Relaxed crystal structures

Li3CrF6 (P21/c), relaxed in r2SCAN+rVV10:
{"group": "P2_1/n", "cell": {"a": 4.956, "b": 5.094, "c": 7.471, "beta": 90.59}, "sites": [["Cr", "2a", 0, 0, 0], ["Li", "2d", 0, 0, 0.5], ["Li", "4e", 0.5043, 0.9578, 0.2363], ["F", "4e", 0.1358, 0.0849, 0.2341], ["F", "4e", 0.6759, 0.178, 0.0582], ["F", "4e", 0.166, 0.3127, 0.9153]]}

LiCrSi2O6 (C2/c), relaxed in r2SCAN+rVV10:
{"group": "C2/c", "cell": {"a": 9.548, "b": 8.559, "c": 5.264, "beta": 110.16}, "sites": [["Li", "4e", 0, 0.2601, 0.25], ["Cr", "4e", 0, 0.9097, 0.25], ["Si", "8f", 0.2993, 0.0922, 0.263], ["O", "8f", 0.116, 0.0865, 0.1477], ["O", "8f", 0.3688, 0.2631, 0.3305], ["O", "8f", 0.3585, 1.0026, 0.0481]]}

Li3Tl3Gd2F12 (P1), relaxed in r2SCAN+rVV10:
{"group": "P1", "cell": {"a": 6.036, "b": 6.175, "c": 8.318, "alpha": 90.96, "beta": 88.54, "gamma": 83.48}, "sites": [["Gd", "1a", 0, 0, 0], ["Gd", "1a", 0.5152, 0.4114, 0.4715], ["Li", "1a", 0.0609, -0.0282, 0.4767], ["Li", "1a", 0.4765, 0.4179, 0.969], ["Li", "1a", 0.4362, 0.7874, 0.1528], ["Tl", "1a", 1.0021, 0.5044, 0.238], ["Tl", "1a", 0.5064, -0.0849, 0.7209], ["Tl", "1a", 0.011, 0.4852, 0.7328], ["F", "1a", 0.1565, -0.0696, 0.2376], ["F", "1a", 0.4686, 0.5002, 0.2163], ["F", "1a", 0.9838, 0.9582, 0.7384], ["F", "1a", 0.5269, 0.4361, 0.7368], ["F", "1a", 0.7734, 0.2995, 0.0017], ["F", "1a", 0.7501, 0.6643, 0.4839], ["F", "1a", 0.272, 0.7099, 0.965], ["F", "1a", 0.2577, 0.1902, 0.5128], ["F", "1a", 0.2701, 0.2123, 0.9704], ["F", "1a", 0.2452, 0.6915, 0.5113], ["F", "1a", 0.7191, 0.8145, 0.0669], ["F", "1a", 0.7998, 0.1647, 0.4319]]}

Li7Co2F11 (P-1), relaxed in r2SCAN+rVV10:
{"group": "P-1", "cell": {"a": 5.01, "b": 4.942, "c": 7.718, "alpha": 90.5, "beta": 95.26, "gamma": 99.69}, "sites": [["Co", "2i", 0.194, 0.8678, 0.2278], ["Li", "2i", 0.8914, 0.3211, 0.1552], ["Li", "2i", 0.2863, 0.0772, 0.5776], ["Li", "2i", 0.6281, 0.7525, 0.0428], ["Li", "1g", 0, 0.5, 0.5], ["F", "1a", 0, 0, 0], ["F", "2i", 0.346, 0.7536, 0.4531], ["F", "2i", 0.7389, 0.4471, 0.9284], ["F", "2i", 0.0679, 0.175, 0.3603], ["F", "2i", 0.4484, 0.93, 0.8304], ["F", "2i", 0.8324, 0.6449, 0.2722]]}

Li3Gd5Pt3Te9 (P31m), relaxed in r2SCAN+rVV10:
{"group": "P31m", "cell": {"a": 7.812, "c": 10.646}, "sites": [["Gd", "2b", "1/3", "2/3", 0], ["Te", "3c", 0.3217, 0, 0.1424], ["Li", "3c", 0.6623, 0, 0.2649], ["Te", "1a", 0, 0, 0.4616], ["Te", "2b", "1/3", "2/3", 0.4548], ["Gd", "3c", 0.3373, 0, 0.607], ["Pt", "3c", 0.3435, 0, 0.8723], ["Te", "3c", 0.6737, 0, 0.7985]]}
